Relaxed point defects in TiTaAl2 (P4/mmm)

Each is one defect in a periodic cell, named by the atoms that it adds and removes. Nearby atoms may have rearranged, and its site needn't be the most stable one. Unless it was free, the lattice is the bulk crystal's, which may come from another functional.

One Ti vacancy (Al24Ta12Ti11), relaxed in r2SCAN:
47
Lattice="-3.9815 -7.963 -4.0871 3.9815 -7.963 4.0871 -7.963 3.9815 4.0871" pbc="T T T"
Al -3.977 -5.972 -2.067
Al -1.991 -3.982 -2.044
Ta -5.949 -5.976 -0.05
Ta -1.954 -13.958 0.015
Ta -2.003 -9.941 -0.016
Ti -3.992 -7.97 0.034
Ti 0 -7.963 0
Ti -7.981 -7.941 0.002
Ta -2.009 -5.995 -0.049
Ti -7.956 -3.99 -0.008
Ti -3.967 -3.963 0.009
Ti -0.004 -3.997 0.01
Ta -5.972 -1.991 0
Ta -1.963 -1.96 -0.015
Al -1.979 -11.936 2.03
Al -3.993 -9.968 2.05
Al -1.989 -7.951 2.048
Al -7.955 -5.966 2.033
Al -3.982 -5.972 2.044
Al -9.961 -3.998 2.018
Al -5.974 -3.994 2.039
Al -1.978 -3.991 2.035
Al 1.991 -3.982 2.044
Al -7.961 -1.997 2.035
Al -3.97 -1.977 2.038
Al -0.006 -1.998 2.028
Al -1.988 -0.012 2.028
Al -3.982 1.991 2.044
Al -5.975 -11.932 2.059
Al -7.957 -9.947 2.059
Al -0.002 -9.947 2.052
Al -5.985 -7.954 2.052
Al 1.998 -7.946 2.069
Al -0.008 -5.978 2.054
Al -5.984 -0.008 2.057
Ta -6 -9.985 4.102
Ti -3.996 -7.981 4.078
Ti -0.007 -7.954 4.095
Ti -7.959 -7.947 4.077
Ta -2.014 -5.969 4.137
Ta -5.954 -5.95 4.136
Ti -3.971 -3.974 4.053
Ti 0.018 -4.003 4.085
Ta -5.96 -2.004 4.103
Ta -1.991 -1.991 4.087
Ta -6.009 2.013 4.072
Al -3.986 -5.972 6.154

One Ta vacancy (Al24Ta11Ti12), relaxed in r2SCAN:
47
Lattice="-3.9815 -7.963 -4.0871 3.9815 -7.963 4.0871 -7.963 3.9815 4.0871" pbc="T T T"
Al -3.954 -9.955 -2.037
Al -1.989 -7.962 -2.033
Al -5.965 -7.925 -2.038
Al -3.971 -5.963 -2.032
Ta -1.983 -13.928 0.013
Ta -1.966 -9.994 0
Ti -7.956 -7.971 0.009
Ti -3.982 -7.963 0
Ti -0.007 -7.955 -0.009
Ta -5.997 -5.932 0
Ti -3.946 -3.966 -0.018
Ti -0.016 -4.001 -0.011
Ti -8.017 -3.949 -0.007
Ta -1.953 -1.95 0.034
Ta -1.993 -5.979 0.056
Al -1.991 -11.945 2.044
Al -7.945 -9.951 2.049
Al -3.992 -9.963 2.032
Al 0.029 -9.953 2.042
Al -5.974 -7.964 2.033
Al -1.998 -8.001 2.038
Al -7.963 -5.972 2.044
Al -4.009 -5.971 2.037
Al -5.979 -3.962 2.036
Al -1.991 -3.982 2.044
Al -7.981 -1.994 2.038
Al -3.992 -1.983 2.036
Al -9.941 0.011 2.05
Al -5.988 -0.007 2.038
Al 0.011 -5.98 2.052
Al 1.997 -4.001 2.052
Ta -1.988 -1.984 4.031
Ti -7.918 -11.902 4.094
Ta -1.999 -9.961 4.074
Ti -7.909 -7.996 4.094
Ti -4.027 -8.005 4.08
Ti 0 -7.963 4.087
Ta -5.966 -5.962 4.071
Ta -2.029 -6.013 4.053
Ti -3.966 -3.962 4.098
Ti -0.036 -3.997 4.106
Ta -5.972 -1.991 4.087
Ta -5.978 1.98 4.104
Al -3.982 -5.972 6.131
Al -0.029 -5.973 6.132
Al -5.957 -3.975 6.136
Al -2.003 -3.993 6.125

One Al vacancy (Al23Ta12Ti12), relaxed in r2SCAN:
47
Lattice="-3.9815 -7.963 -4.0871 3.9815 -7.963 4.0871 -7.963 3.9815 4.0871" pbc="T T T"
Al -7.906 -5.974 -2.056
Ta -4.076 -5.987 -2.116
Ta -2.036 -5.975 -0.094
Ti -4.013 -4.005 -0.053
Ti -3.93 -11.978 -0.015
Ti -0.061 -11.937 -0.006
Ta -2.003 -9.923 -0.023
Ti -4.001 -7.966 -0.035
Ta -5.996 -5.992 0.004
Ti -7.925 -3.966 -0.016
Ta -2.021 -2.027 -0.04
Al -5.953 -11.949 2.046
Al -1.997 -11.892 2.041
Al -3.957 -9.949 2.037
Al -0.022 -9.93 2.023
Al -5.976 -7.981 2.044
Al 1.966 -7.963 2.029
Al -1.987 -7.926 2.032
Al -7.987 -5.965 2.024
Al -3.974 -5.972 2.042
Al -0.016 -5.964 2.016
Al -9.978 -3.982 1.997
Al -5.968 -3.984 2.032
Al -1.999 -4.013 2.036
Al -7.952 -1.984 2.018
Al -3.95 -2 2.034
Al -0.018 -2.017 2.022
Al -5.946 0.012 2.037
Al -2.01 -0.069 2.052
Ta -5.96 -1.988 4.034
Ta -5.982 2 4.041
Ta -5.972 -9.963 4.078
Ta -1.952 -9.9 4.099
Ti 3.92 -7.988 4.077
Ti -3.966 -7.947 4.09
Ti 0.044 -7.914 4.065
Ta -6.008 -5.985 4.083
Ta -1.978 -5.962 4.146
Ti -7.959 -3.958 4.066
Ti -4.013 -3.99 4.13
Ta -1.974 -2.045 4.115
Ti -7.96 -0.016 4.064
Ti -3.993 -0.033 4.112
Al -6.008 -7.978 6.085
Al -4.012 -5.985 6.124
Al -5.986 0.009 6.109
Al -4.019 -2.002 6.161
